Relaxed structures from a DFT study of an adlayer of CH3O on Si-terminated NbSi2(10-12)

They can include metastable forms and reference structures, such as a clean host or a free molecule. Learned potentials proposed many of the starting structures, and made any amorphous part.

A slab (C13H39Nb27O13Si60), relaxed in rev-vdW-DF2 with the first 45 atoms held:
152
Lattice="14.3393 0 0 -4.658 10.7008 0 0 0 25" pbc="T T F"
Si 10.837 1.617 6
Si 6.56 2.243 6.037
Si -0.275 5.184 6
Si 9.787 5.81 6.037
Si 2.952 8.751 6
Si -1.325 9.377 6.037
Si 13.782 0.504 6.487
Si 2.67 4.071 6.487
Si 5.897 7.638 6.487
Nb 8.364 0.541 6.881
Si 4.105 1.081 6.863
Nb 11.592 4.108 6.881
Si 7.332 4.648 6.863
Nb 0.479 7.674 6.881
Si 10.559 8.215 6.863
Nb 0.284 2.986 7.313
Nb 3.511 6.553 7.313
Nb 6.738 10.12 7.313
Nb 1.702 0.082 7.744
Nb 4.929 3.648 7.744
Nb 8.156 7.215 7.744
Si 9.119 3.031 7.763
Si -1.993 6.598 7.763
Si 1.234 10.165 7.763
Si 12.238 1.901 8.138
Si 1.126 5.468 8.138
Si 4.353 9.035 8.138
Si 6.803 2.023 8.588
Si 2.526 2.649 8.626
Si 10.03 5.59 8.588
Si 5.753 6.216 8.626
Si -1.082 9.157 8.588
Si 8.981 9.783 8.626
Si 9.748 0.911 9.076
Si -1.364 4.478 9.076
Si 1.863 8.045 9.076
Nb 4.331 0.947 9.47
Si 0.071 1.487 9.451
Nb 7.558 4.514 9.47
Si 3.298 5.054 9.451
Nb 10.785 8.081 9.47
Si 6.525 8.621 9.451
Nb 10.589 3.393 9.901
Nb -0.523 6.96 9.901
Nb 2.704 10.526 9.901
Nb 12.006 0.489 10.29
Si 5.092 3.436 10.327
Nb 0.912 4.064 10.312
Si 8.325 7.007 10.317
Nb 4.131 7.638 10.317
Si -2.794 10.571 10.318
Si 8.216 2.285 10.695
Si 11.455 5.851 10.698
Si 0.342 9.42 10.706
Si 12.819 3.046 11.239
Si 5.958 6.017 11.227
Si 1.7 6.623 11.248
Si 9.192 9.578 11.244
Si 4.92 10.192 11.248
Si 2.719 2.458 11.332
Si 8.966 4.923 11.719
Si -2.197 8.503 11.749
Si 5.702 1.354 11.76
Nb 0.288 1.36 11.971
Nb 3.551 4.99 11.963
Nb 6.749 8.541 11.979
Si 10.422 1.865 12.091
Si -0.69 5.431 12.095
Si 2.52 9.027 12.115
Nb 3.353 0.193 12.396
Nb 6.594 3.802 12.399
Nb 9.811 7.351 12.411
Si 12.075 0.316 12.926
Nb 7.954 0.833 12.874
Si 0.968 3.858 12.947
Nb 11.203 4.379 12.875
Nb 0.081 7.955 12.87
Si 4.186 7.485 12.968
Si 7.464 6.375 13.111
Si 4.248 2.851 13.248
Si 8.873 3.146 13.43
Si -2.241 6.707 13.448
Si -3.645 10.048 13.358
Si 0.956 10.29 13.497
Si 13.464 1.864 14.12
Si 2.305 5.488 14.088
Si 5.516 9.128 14.106
O 9.944 8.753 14.226
O 6.94 5.236 14.306
O -2.32 10.463 14.41
O 12.491 3.268 14.52
O 1.28 6.856 14.514
O 4.561 10.542 14.535
O 6.487 0.498 14.698
O 9.8 3.902 14.676
O -1.435 7.612 14.681
O 3.868 2.365 14.823
H 10.565 1.338 15.108
H -0.651 4.845 15.157
H 5.201 5.728 15.346
H 2.619 8.246 15.289
H 8.253 8.573 15.416
C 9.739 0.749 15.534
C 6.276 5.571 15.528
C 9.343 8.67 15.522
C -1.395 4.143 15.567
O 2.788 5.066 15.642
C 1.717 7.696 15.6
O -0.449 1.343 15.667
H 5.742 2.679 15.684
O 6.01 8.692 15.664
C 2.499 0.045 15.791
H 8.928 1.425 15.83
H 0.912 8.404 15.817
C 4.67 2.697 15.944
C 9.389 4.423 15.934
H 12.078 4.697 15.946
H 9.224 5.51 15.862
H 6.726 6.482 15.943
H 2.12 1.05 16.023
H 9.744 7.779 16.035
H -1.085 10.698 16.029
C 6.653 0.199 16.08
C -1.437 7.391 16.087
H 9.581 9.568 16.104
H 1.552 3.478 16.199
H 6.405 4.738 16.233
H 2.777 10.143 16.231
H 4.41 3.696 16.318
H 8.455 3.936 16.256
H 10.102 0.193 16.409
H -0.929 3.574 16.384
H -0.681 6.645 16.378
H -2.431 7.04 16.411
H -2.697 9.999 16.394
H 1.944 7.096 16.494
H 4.516 7.491 16.506
H 1.046 10.536 16.504
H 12.437 0.135 16.556
H 6.939 1.121 16.608
C 1.938 4.435 16.59
H -1.212 8.339 16.596
C 12.972 1.084 16.725
H 4.485 1.956 16.739
H 10.172 4.215 16.682
C 5.152 8.359 16.747
H 12.219 1.884 16.833
H 1.079 5.077 16.862
H 4.493 9.199 17.032
H 2.523 4.239 17.503
H 5.781 8.109 17.617
H 13.545 1.013 17.665

A slab (C13H39Nb27O13Si60), relaxed in rev-vdW-DF2 with the first 45 atoms held:
152
Lattice="14.3393 0 0 -4.658 10.7008 0 0 0 25" pbc="T T F"
Si 10.837 1.617 6
Si 6.56 2.243 6.037
Si -0.275 5.184 6
Si 9.787 5.81 6.037
Si 2.952 8.751 6
Si -1.325 9.377 6.037
Si 13.782 0.504 6.487
Si 2.67 4.071 6.487
Si 5.897 7.638 6.487
Nb 8.364 0.541 6.881
Si 4.105 1.081 6.863
Nb 11.592 4.108 6.881
Si 7.332 4.648 6.863
Nb 0.479 7.674 6.881
Si 10.559 8.215 6.863
Nb 0.284 2.986 7.313
Nb 3.511 6.553 7.313
Nb 6.738 10.12 7.313
Nb 1.702 0.082 7.744
Nb 4.929 3.648 7.744
Nb 8.156 7.215 7.744
Si 9.119 3.031 7.763
Si -1.993 6.598 7.763
Si 1.234 10.165 7.763
Si 12.238 1.901 8.138
Si 1.126 5.468 8.138
Si 4.353 9.035 8.138
Si 6.803 2.023 8.588
Si 2.526 2.649 8.626
Si 10.03 5.59 8.588
Si 5.753 6.216 8.626
Si -1.082 9.157 8.588
Si 8.981 9.783 8.626
Si 9.748 0.911 9.076
Si -1.364 4.478 9.076
Si 1.863 8.045 9.076
Nb 4.331 0.947 9.47
Si 0.071 1.487 9.451
Nb 7.558 4.514 9.47
Si 3.298 5.054 9.451
Nb 10.785 8.081 9.47
Si 6.525 8.621 9.451
Nb 10.589 3.393 9.901
Nb -0.523 6.96 9.901
Nb 2.704 10.526 9.901
Nb 12.006 0.489 10.29
Si 5.093 3.436 10.327
Nb 0.912 4.064 10.312
Si 8.325 7.007 10.316
Nb 4.131 7.638 10.317
Si -2.794 10.571 10.318
Si 8.217 2.285 10.695
Si 11.455 5.851 10.698
Si 0.342 9.42 10.706
Si 12.819 3.046 11.239
Si 5.958 6.017 11.227
Si 1.7 6.623 11.249
Si 9.192 9.578 11.243
Si 4.92 10.192 11.248
Si 2.719 2.458 11.332
Si 8.966 4.923 11.719
Si -2.197 8.503 11.749
Si 5.703 1.354 11.76
Nb 0.288 1.36 11.97
Nb 3.551 4.99 11.963
Nb 6.749 8.541 11.979
Si 10.422 1.866 12.091
Si -0.69 5.431 12.096
Si 2.521 9.027 12.115
Nb 3.353 0.193 12.396
Nb 6.594 3.801 12.399
Nb 9.811 7.351 12.411
Si 12.075 0.315 12.926
Nb 7.955 0.833 12.874
Si 0.968 3.857 12.947
Nb 11.203 4.38 12.876
Nb 0.081 7.955 12.87
Si 4.188 7.486 12.969
Si 7.464 6.375 13.111
Si 4.248 2.85 13.248
Si 8.873 3.147 13.431
Si -2.24 6.707 13.448
Si -3.646 10.047 13.358
Si 0.957 10.29 13.497
Si 13.463 1.862 14.12
Si 2.305 5.486 14.088
Si 5.519 9.129 14.107
O 9.938 8.754 14.224
O 6.937 5.235 14.305
O -2.322 10.462 14.409
O 12.49 3.264 14.522
O 1.281 6.855 14.515
O 4.564 10.542 14.536
O 6.488 0.497 14.698
O 9.8 3.906 14.677
O -1.435 7.613 14.682
O 3.869 2.362 14.822
H 10.566 1.341 15.108
H -0.65 4.841 15.157
H 5.195 5.723 15.339
H 2.63 8.23 15.299
H 8.265 8.54 15.431
C 9.742 0.751 15.535
C 6.269 5.569 15.525
C 9.355 8.658 15.526
C -1.394 4.14 15.568
O 2.788 5.062 15.643
C 1.719 7.69 15.603
O -0.447 1.339 15.666
H 5.742 2.673 15.684
O 6.016 8.694 15.664
C 2.503 0.035 15.791
H 8.93 1.426 15.832
H 9.207 5.52 15.849
H 0.92 8.408 15.812
C 4.67 2.692 15.943
C 9.386 4.436 15.93
H 12.08 4.695 15.947
H 6.716 6.481 15.94
H 2.126 1.04 16.03
H 9.779 7.777 16.036
H -1.08 10.685 16.025
C 6.656 0.196 16.079
C -1.428 7.385 16.087
H 9.579 9.562 16.105
H 1.561 3.466 16.194
H 6.397 4.737 16.23
H 2.779 10.139 16.228
H 4.412 3.691 16.318
H 8.459 3.941 16.26
H 10.106 0.195 16.409
H -0.928 3.571 16.385
H -0.672 6.636 16.369
H -2.42 7.035 16.416
H -2.692 9.986 16.392
H 1.932 7.089 16.5
H 4.535 7.489 16.522
H 1.049 10.534 16.505
H 12.441 0.129 16.556
H 6.944 1.117 16.609
C 1.94 4.425 16.587
H -1.198 8.331 16.599
C 12.976 1.079 16.725
H 4.484 1.95 16.737
H 10.174 4.245 16.677
H 12.223 1.878 16.836
C 5.163 8.366 16.751
H 1.077 5.061 16.858
H 4.496 9.202 17.028
H 2.525 4.23 17.501
H 5.795 8.132 17.623
H 13.55 1.006 17.663

A slab (C14H42Nb27O14Si60), relaxed in rev-vdW-DF2 with the first 45 atoms held:
157
Lattice="14.3393 0 0 -4.658 10.7008 0 0 0 25" pbc="T T F"
Si 10.837 1.617 6
Si 6.56 2.243 6.037
Si -0.275 5.184 6
Si 9.787 5.81 6.037
Si 2.952 8.751 6
Si -1.325 9.377 6.037
Si 13.782 0.504 6.487
Si 2.67 4.071 6.487
Si 5.897 7.638 6.487
Nb 8.364 0.541 6.881
Si 4.105 1.081 6.863
Nb 11.592 4.108 6.881
Si 7.332 4.648 6.863
Nb 0.479 7.674 6.881
Si 10.559 8.215 6.863
Nb 0.284 2.986 7.313
Nb 3.511 6.553 7.313
Nb 6.738 10.12 7.313
Nb 1.702 0.082 7.744
Nb 4.929 3.648 7.744
Nb 8.156 7.215 7.744
Si 9.119 3.031 7.763
Si -1.993 6.598 7.763
Si 1.234 10.165 7.763
Si 12.238 1.901 8.138
Si 1.126 5.468 8.138
Si 4.353 9.035 8.138
Si 6.803 2.023 8.588
Si 2.526 2.649 8.626
Si 10.03 5.59 8.588
Si 5.753 6.216 8.626
Si -1.082 9.157 8.588
Si 8.981 9.783 8.626
Si 9.748 0.911 9.076
Si -1.364 4.478 9.076
Si 1.863 8.045 9.076
Nb 4.331 0.947 9.47
Si 0.071 1.487 9.451
Nb 7.558 4.514 9.47
Si 3.298 5.054 9.451
Nb 10.785 8.081 9.47
Si 6.525 8.621 9.451
Nb 10.589 3.393 9.901
Nb -0.523 6.96 9.901
Nb 2.704 10.526 9.901
Nb 12.017 0.499 10.301
Si 5.093 3.434 10.32
Nb 0.894 4.054 10.281
Si 8.324 6.998 10.332
Nb 4.14 7.621 10.313
Si -2.772 10.57 10.334
Si 8.222 2.292 10.701
Si 11.446 5.854 10.71
Si 0.355 9.403 10.688
Si 2.747 2.436 11.234
Si 1.706 6.6 11.234
Si 9.172 9.564 11.217
Si 4.931 10.184 11.239
Si 12.804 3.058 11.25
Si 5.947 6.016 11.332
Si -2.167 8.471 11.737
Si 5.678 1.373 11.774
Si 8.937 4.915 11.756
Nb 0.292 1.404 11.976
Nb 3.513 4.923 11.985
Nb 6.773 8.542 11.96
Si 10.407 1.897 12.1
Si -0.709 5.468 12.103
Si 2.569 9.024 12.115
Nb 6.589 3.752 12.394
Nb 9.836 7.342 12.408
Nb 3.332 0.205 12.505
Nb 0.106 7.983 12.799
Si 12.04 0.312 12.926
Nb 8.005 0.838 12.863
Si 0.93 3.901 12.89
Nb 11.187 4.408 12.877
Si 4.182 7.422 12.957
Si -3.698 9.925 13.101
Si 7.481 6.413 13.24
Si 4.261 2.928 13.372
Si 8.865 3.167 13.499
Si 1.026 10.294 13.463
Si -2.177 6.732 13.601
Si 13.355 1.889 14.098
Si 2.272 5.507 14.09
Si 5.546 9.028 14.089
O 3.412 1.689 14.27
O 10.14 8.788 14.312
O -0.482 9.718 14.367
O 5.576 3.197 14.488
O 12.448 3.322 14.532
O 1.304 6.92 14.488
O 4.58 10.432 14.484
O 6.593 0.324 14.699
O 9.702 4.077 14.722
O 7.06 5.911 14.797
H 1.82 2.807 15.035
H -0.688 4.934 15.104
O -1.761 7.154 15.201
H 2.159 8.679 15.212
H 8.343 9.404 15.18
H 10.594 1.067 15.311
C 2.45 1.951 15.305
H 1.801 1.078 15.416
C 9.363 9.113 15.472
C 9.664 0.546 15.586
O -0.515 1.402 15.647
C -1.312 4.155 15.561
O 2.683 5.018 15.649
C 1.722 7.744 15.594
H -2.15 9.599 15.572
H 5.17 4.854 15.696
O 6.009 8.608 15.65
C -1.076 9.796 15.678
H 8.879 1.282 15.773
C 5.498 3.811 15.774
H 8.885 6.178 15.752
C 6.328 0.717 16.041
C 7.805 6.198 15.964
H 9.849 9.938 16.008
H 3.737 0.088 16.104
H 5.329 1.155 16.126
C 9.819 3.724 16.097
H 12.211 4.613 16.126
H 9.316 8.228 16.111
H 10.585 2.952 16.245
H -0.691 3.552 16.234
H 6.499 3.773 16.23
H 10.847 6.502 16.169
H 2.484 7.231 16.189
H 0.846 7.947 16.224
H 7.058 1.479 16.338
H 2.975 2.167 16.252
H 4.775 7.056 16.294
H -0.635 9.038 16.335
H 4.792 3.258 16.413
C -2.547 7.036 16.366
H 7.531 7.184 16.361
H 8.851 3.356 16.475
H 5.178 10.644 16.49
H 12.385 0.256 16.637
C 5.117 8.058 16.608
H 10.094 4.619 16.674
H 7.583 5.433 16.726
H 0.929 5.523 16.701
H 1.76 10.546 16.713
C 12.99 1.169 16.769
C 1.854 4.93 16.797
H -2.799 8.029 16.773
H 4.23 8.7 16.761
H 12.304 2.011 16.966
H 1.568 3.879 16.979
H -1.982 6.488 17.142
H 5.651 7.969 17.569
H 13.634 1.041 17.655
H 2.417 5.294 17.673

A slab (C14H42Nb27O14Si60), relaxed in rev-vdW-DF2 with the first 45 atoms held:
157
Lattice="14.3393 0 0 -4.658 10.7008 0 0 0 25" pbc="T T F"
Si 10.837 1.617 6
Si 6.56 2.243 6.037
Si -0.275 5.184 6
Si 9.787 5.81 6.037
Si 2.952 8.751 6
Si -1.325 9.377 6.037
Si 13.782 0.504 6.487
Si 2.67 4.071 6.487
Si 5.897 7.638 6.487
Nb 8.364 0.541 6.881
Si 4.105 1.081 6.863
Nb 11.592 4.108 6.881
Si 7.332 4.648 6.863
Nb 0.479 7.674 6.881
Si 10.559 8.215 6.863
Nb 0.284 2.986 7.313
Nb 3.511 6.553 7.313
Nb 6.738 10.12 7.313
Nb 1.702 0.082 7.744
Nb 4.929 3.648 7.744
Nb 8.156 7.215 7.744
Si 9.119 3.031 7.763
Si -1.993 6.598 7.763
Si 1.234 10.165 7.763
Si 12.238 1.901 8.138
Si 1.126 5.468 8.138
Si 4.353 9.035 8.138
Si 6.803 2.023 8.588
Si 2.526 2.649 8.626
Si 10.03 5.59 8.588
Si 5.753 6.216 8.626
Si -1.082 9.157 8.588
Si 8.981 9.783 8.626
Si 9.748 0.911 9.076
Si -1.364 4.478 9.076
Si 1.863 8.045 9.076
Nb 4.331 0.947 9.47
Si 0.071 1.487 9.451
Nb 7.558 4.514 9.47
Si 3.298 5.054 9.451
Nb 10.785 8.081 9.47
Si 6.525 8.621 9.451
Nb 10.589 3.393 9.901
Nb -0.523 6.96 9.901
Nb 2.704 10.526 9.901
Nb 12.01 0.489 10.299
Si 5.093 3.437 10.33
Nb 0.908 4.06 10.305
Si 8.329 7.014 10.347
Nb 4.121 7.626 10.295
Si -2.794 10.565 10.308
Si 8.224 2.284 10.704
Si 11.437 5.862 10.723
Si 0.345 9.414 10.697
Si 12.808 3.049 11.232
Si 5.962 6.003 11.2
Si 1.698 6.614 11.242
Si 4.93 10.18 11.246
Si 2.723 2.45 11.314
Si 9.2 9.566 11.255
Si 5.724 1.352 11.76
Si 8.928 4.944 11.756
Si -2.226 8.485 11.757
Nb 0.283 1.372 11.951
Nb 3.535 4.969 11.957
Nb 6.747 8.506 11.976
Si 10.425 1.861 12.096
Si -0.703 5.438 12.087
Si 2.528 9.01 12.104
Nb 3.382 0.188 12.367
Nb 6.574 3.797 12.421
Nb 9.781 7.363 12.556
Si 12.095 0.322 12.943
Nb 7.968 0.812 12.882
Si 0.956 3.859 12.924
Nb 11.208 4.372 12.875
Si 4.159 7.428 12.938
Nb 0.077 7.951 12.862
Si 4.223 2.823 13.259
Si 7.364 6.401 13.3
Si -3.564 10.155 13.334
Si 8.881 3.131 13.463
Si -2.233 6.702 13.482
Si 0.975 10.273 13.488
Si -0.85 1.949 14.099
Si 2.285 5.454 14.085
Si 5.533 8.967 14.116
O 6.575 5.178 14.225
O 10.095 8.903 14.265
O -2.271 10.655 14.381
O 12.492 3.342 14.506
O 8.626 6.727 14.45
O 1.283 6.842 14.502
O 4.558 10.372 14.526
O 6.503 0.468 14.704
O 9.778 3.954 14.718
O -1.404 7.633 14.699
O 3.815 2.376 14.84
H 10.573 1.159 15.027
H -0.577 4.905 15.037
H 2.665 8.191 15.273
H 4.865 5.223 15.395
H 8.332 9.011 15.377
C 9.776 0.567 15.501
C -1.351 4.267 15.492
C 5.95 5.333 15.5
C 9.409 9.191 15.496
O 2.738 5.021 15.647
C 1.743 7.675 15.583
O -0.353 1.571 15.675
H 5.684 2.603 15.733
O 5.999 8.509 15.683
H 9.594 10.236 15.748
H 8.973 1.221 15.849
H 12.147 4.883 15.826
C 8.809 6.336 15.797
H 0.962 8.413 15.785
C -2.028 10.672 15.772
H 6.192 6.323 15.891
H -0.948 10.546 15.943
C 4.614 2.558 15.99
H 8.394 5.343 15.971
H 9.887 6.329 16.018
C 6.689 0.157 16.08
C 9.956 3.563 16.077
C -1.36 7.403 16.102
H 2.3 0.933 16.193
H 10.712 2.776 16.169
H 1.496 3.443 16.217
H 6.341 4.564 16.184
H 2.813 10.1 16.212
H -0.911 3.737 16.346
H 9.817 8.553 16.291
H -2.566 9.849 16.262
H 10.205 0.018 16.351
H -0.644 6.609 16.362
H 8.998 3.21 16.494
H 4.332 3.482 16.513
H -2.363 7.12 16.467
H 1.941 7.076 16.485
H 8.302 7.053 16.463
H 1.09 10.489 16.518
H 12.472 0.443 16.582
H 6.979 1.077 16.612
C 1.887 4.401 16.599
H 4.453 7.417 16.583
H -1.053 8.329 16.607
H 4.454 1.71 16.676
H 10.287 4.43 16.665
C 13.141 1.296 16.785
C 5.125 8.269 16.781
H 1.034 5.052 16.869
H 4.502 9.147 17.023
H 12.516 2.161 17.064
H 2.473 4.212 17.514
H 13.782 1.046 17.646
H 5.743 8.036 17.664

A slab (C14H42Nb27O14Si60), relaxed in rev-vdW-DF2 with the first 45 atoms held:
157
Lattice="14.3393 0 0 -4.658 10.7008 0 0 0 25" pbc="T T F"
Si 10.837 1.617 6
Si 6.56 2.243 6.037
Si -0.275 5.184 6
Si 9.787 5.81 6.037
Si 2.952 8.751 6
Si -1.325 9.377 6.037
Si 13.782 0.504 6.487
Si 2.67 4.071 6.487
Si 5.897 7.638 6.487
Nb 8.364 0.541 6.881
Si 4.105 1.081 6.863
Nb 11.592 4.108 6.881
Si 7.332 4.648 6.863
Nb 0.479 7.674 6.881
Si 10.559 8.215 6.863
Nb 0.284 2.986 7.313
Nb 3.511 6.553 7.313
Nb 6.738 10.12 7.313
Nb 1.702 0.082 7.744
Nb 4.929 3.648 7.744
Nb 8.156 7.215 7.744
Si 9.119 3.031 7.763
Si -1.993 6.598 7.763
Si 1.234 10.165 7.763
Si 12.238 1.901 8.138
Si 1.126 5.468 8.138
Si 4.353 9.035 8.138
Si 6.803 2.023 8.588
Si 2.526 2.649 8.626
Si 10.03 5.59 8.588
Si 5.753 6.216 8.626
Si -1.082 9.157 8.588
Si 8.981 9.783 8.626
Si 9.748 0.911 9.076
Si -1.364 4.478 9.076
Si 1.863 8.045 9.076
Nb 4.331 0.947 9.47
Si 0.071 1.487 9.451
Nb 7.558 4.514 9.47
Si 3.298 5.054 9.451
Nb 10.785 8.081 9.47
Si 6.525 8.621 9.451
Nb 10.589 3.393 9.901
Nb -0.523 6.96 9.901
Nb 2.704 10.526 9.901
Nb 12.008 0.489 10.291
Si 5.102 3.437 10.336
Nb 0.912 4.057 10.308
Nb 4.122 7.622 10.29
Si -2.794 10.571 10.312
Si 8.335 6.997 10.35
Si 8.22 2.293 10.716
Si 11.45 5.866 10.719
Si 0.345 9.416 10.696
Si 12.808 3.045 11.236
Si 5.963 5.984 11.201
Si 1.698 6.613 11.244
Si 4.934 10.175 11.239
Si 2.728 2.448 11.323
Si 9.2 9.569 11.253
Si -2.223 8.497 11.748
Si 5.725 1.346 11.756
Si 8.925 4.944 11.774
Nb 0.282 1.378 11.96
Nb 3.536 4.965 11.954
Nb 6.756 8.498 11.963
Si 10.388 1.859 12.123
Si -0.667 5.449 12.107
Si 2.524 9.011 12.099
Nb 3.386 0.187 12.378
Nb 6.609 3.774 12.423
Nb 9.791 7.365 12.553
Nb 11.21 4.38 12.832
Si 12.081 0.313 12.917
Nb 7.975 0.824 12.86
Si 0.962 3.865 12.943
Si 4.15 7.424 12.921
Nb 0.085 7.957 12.863
Si 4.246 2.835 13.265
Si 7.367 6.392 13.285
Si -3.573 10.165 13.353
Si -2.217 6.7 13.451
Si 0.989 10.278 13.496
Si 8.939 3.128 13.734
Si 13.42 1.959 14.095
Si 2.31 5.477 14.088
Si 5.546 8.924 14.102
O 6.597 5.187 14.229
O 10.088 8.905 14.275
O 8.665 6.75 14.398
O -2.267 10.644 14.389
O 12.389 3.335 14.532
O 1.307 6.864 14.506
O 4.666 10.368 14.542
O 6.543 0.491 14.673
O -1.387 7.599 14.687
O 3.817 2.374 14.834
H -0.667 4.897 15.044
H 10.448 1.333 15.1
H 2.692 8.21 15.282
H 8.316 8.917 15.381
O 8.66 3.069 15.455
C -1.448 4.273 15.505
C 9.381 9.15 15.507
C 9.98 0.452 15.558
O 2.768 5.039 15.646
H 5.013 5.243 15.557
C 6.11 5.276 15.572
C 9.041 6.142 15.622
C 1.766 7.698 15.588
O 6.013 8.37 15.632
O -0.418 1.561 15.663
H 5.683 2.579 15.744
H 8.622 5.14 15.662
H 10.139 6.091 15.674
H 12.049 4.897 15.83
H 0.988 8.442 15.787
H 9.513 10.202 15.771
C -2.039 10.677 15.784
C 4.612 2.558 15.991
H 6.447 6.22 16.01
H -0.961 10.549 15.968
C 6.767 0.225 16.055
H 6.516 4.431 16.145
C -1.351 7.401 16.095
H 6.105 10.564 16.054
H 2.288 0.945 16.189
H 1.512 3.459 16.181
H 2.85 10.126 16.183
H 9.23 0.76 16.291
H 10.476 3.722 16.281
H 9.813 8.517 16.297
H -2.588 9.863 16.278
H -1.022 3.759 16.376
H -0.647 6.601 16.373
H 7.135 1.151 16.52
H 4.342 3.495 16.497
H 8.655 6.739 16.467
H -2.358 7.144 16.464
H 1.959 7.1 16.491
H 1.166 10.628 16.54
C 9.497 3.312 16.573
C 1.894 4.416 16.576
H 4.468 7.37 16.625
H -1.028 8.332 16.579
H 4.427 1.725 16.688
H 12.14 1.964 16.712
C 13.107 1.45 16.823
H 1.034 5.066 16.827
C 5.165 8.213 16.764
H 12.901 0.388 17.047
H 4.577 9.123 16.974
H 9.672 2.38 17.136
H 9.011 4.019 17.267
H 2.457 4.224 17.504
H 5.8 8.007 17.641
H -0.692 1.884 17.681

A slab (C14H42Nb27O14Si60), relaxed in rev-vdW-DF2 with the first 45 atoms held:
157
Lattice="14.3393 0 0 -4.658 10.7008 0 0 0 25" pbc="T T F"
Si 10.837 1.617 6
Si 6.56 2.243 6.037
Si -0.275 5.184 6
Si 9.787 5.81 6.037
Si 2.952 8.751 6
Si -1.325 9.377 6.037
Si 13.782 0.504 6.487
Si 2.67 4.071 6.487
Si 5.897 7.638 6.487
Nb 8.364 0.541 6.881
Si 4.105 1.081 6.863
Nb 11.592 4.108 6.881
Si 7.332 4.648 6.863
Nb 0.479 7.674 6.881
Si 10.559 8.215 6.863
Nb 0.284 2.986 7.313
Nb 3.511 6.553 7.313
Nb 6.738 10.12 7.313
Nb 1.702 0.082 7.744
Nb 4.929 3.648 7.744
Nb 8.156 7.215 7.744
Si 9.119 3.031 7.763
Si -1.993 6.598 7.763
Si 1.234 10.165 7.763
Si 12.238 1.901 8.138
Si 1.126 5.468 8.138
Si 4.353 9.035 8.138
Si 6.803 2.023 8.588
Si 2.526 2.649 8.626
Si 10.03 5.59 8.588
Si 5.753 6.216 8.626
Si -1.082 9.157 8.588
Si 8.981 9.783 8.626
Si 9.748 0.911 9.076
Si -1.364 4.478 9.076
Si 1.863 8.045 9.076
Nb 4.331 0.947 9.47
Si 0.071 1.487 9.451
Nb 7.558 4.514 9.47
Si 3.298 5.054 9.451
Nb 10.785 8.081 9.47
Si 6.525 8.621 9.451
Nb 10.589 3.393 9.901
Nb -0.523 6.96 9.901
Nb 2.704 10.526 9.901
Nb 12.009 0.489 10.299
Si 5.093 3.437 10.33
Nb 0.908 4.06 10.305
Si 8.328 7.014 10.347
Nb 4.121 7.626 10.295
Si -2.794 10.565 10.308
Si 8.224 2.284 10.704
Si 11.437 5.862 10.723
Si 0.345 9.414 10.697
Si 12.808 3.049 11.232
Si 5.962 6.002 11.201
Si 1.697 6.614 11.241
Si 4.93 10.18 11.246
Si 2.723 2.45 11.314
Si 9.199 9.566 11.255
Si 5.724 1.352 11.76
Si 8.928 4.944 11.757
Si -2.226 8.485 11.757
Nb 0.284 1.372 11.951
Nb 3.535 4.969 11.957
Nb 6.747 8.506 11.976
Si 10.425 1.86 12.097
Si -0.703 5.438 12.087
Si 2.528 9.01 12.104
Nb 3.381 0.189 12.367
Nb 6.574 3.797 12.422
Nb 9.781 7.363 12.555
Si 12.095 0.321 12.943
Nb 7.968 0.812 12.882
Si 0.956 3.86 12.925
Nb 11.208 4.371 12.875
Si 4.158 7.427 12.937
Nb 0.077 7.951 12.862
Si 4.222 2.824 13.26
Si 7.364 6.401 13.3
Si -3.565 10.154 13.333
Si 8.881 3.13 13.464
Si -2.233 6.702 13.482
Si 0.974 10.274 13.488
Si 13.489 1.948 14.099
Si 2.286 5.457 14.085
Si 5.531 8.964 14.116
O 6.575 5.178 14.224
O 10.092 8.902 14.264
O 8.627 6.726 14.45
O -2.273 10.653 14.381
O 12.492 3.342 14.506
O 1.281 6.843 14.502
O 4.558 10.369 14.528
O 6.502 0.469 14.704
O 9.779 3.953 14.718
O -1.405 7.634 14.699
O 3.809 2.376 14.839
H 10.573 1.155 15.031
H -0.58 4.908 15.036
H 2.66 8.2 15.266
H 4.87 5.218 15.401
H 8.329 9.008 15.374
C 9.777 0.561 15.504
C -1.351 4.267 15.492
C 5.955 5.326 15.503
C 9.405 9.191 15.494
O 2.739 5.025 15.647
C 1.742 7.679 15.58
O -0.352 1.571 15.675
H 5.676 2.599 15.739
O 5.995 8.502 15.683
H 9.587 10.236 15.744
H 12.146 4.881 15.828
C 8.813 6.335 15.796
H 0.959 8.414 15.787
C -2.032 10.67 15.772
H 8.975 1.214 15.856
H 6.2 6.313 15.9
H -0.952 10.545 15.946
C 4.604 2.557 15.992
H 8.398 5.342 15.972
H 9.892 6.328 16.015
C 6.686 0.161 16.081
C 9.955 3.56 16.077
C -1.362 7.403 16.102
H 2.295 0.932 16.192
H 10.712 2.773 16.169
H 1.498 3.449 16.225
H 6.348 4.552 16.181
H 2.811 10.105 16.217
H -0.909 3.738 16.345
H 9.815 8.555 16.291
H -2.571 9.848 16.262
H 10.208 0.009 16.352
H -0.646 6.609 16.362
H 8.997 3.205 16.492
H 4.324 3.482 16.513
H -2.365 7.119 16.466
H 1.948 7.082 16.482
H 8.308 7.052 16.464
H 1.087 10.493 16.518
H 12.478 0.441 16.59
H 6.975 1.082 16.611
C 1.887 4.411 16.601
H 4.448 7.405 16.574
H -1.056 8.328 16.608
H 4.44 1.711 16.679
H 10.285 4.426 16.666
C 13.143 1.298 16.787
C 5.116 8.259 16.776
H 1.032 5.062 16.863
H 4.489 9.135 17.013
H 12.514 2.162 17.061
H 2.47 4.23 17.519
H 13.785 1.056 17.649
H 5.729 8.028 17.662
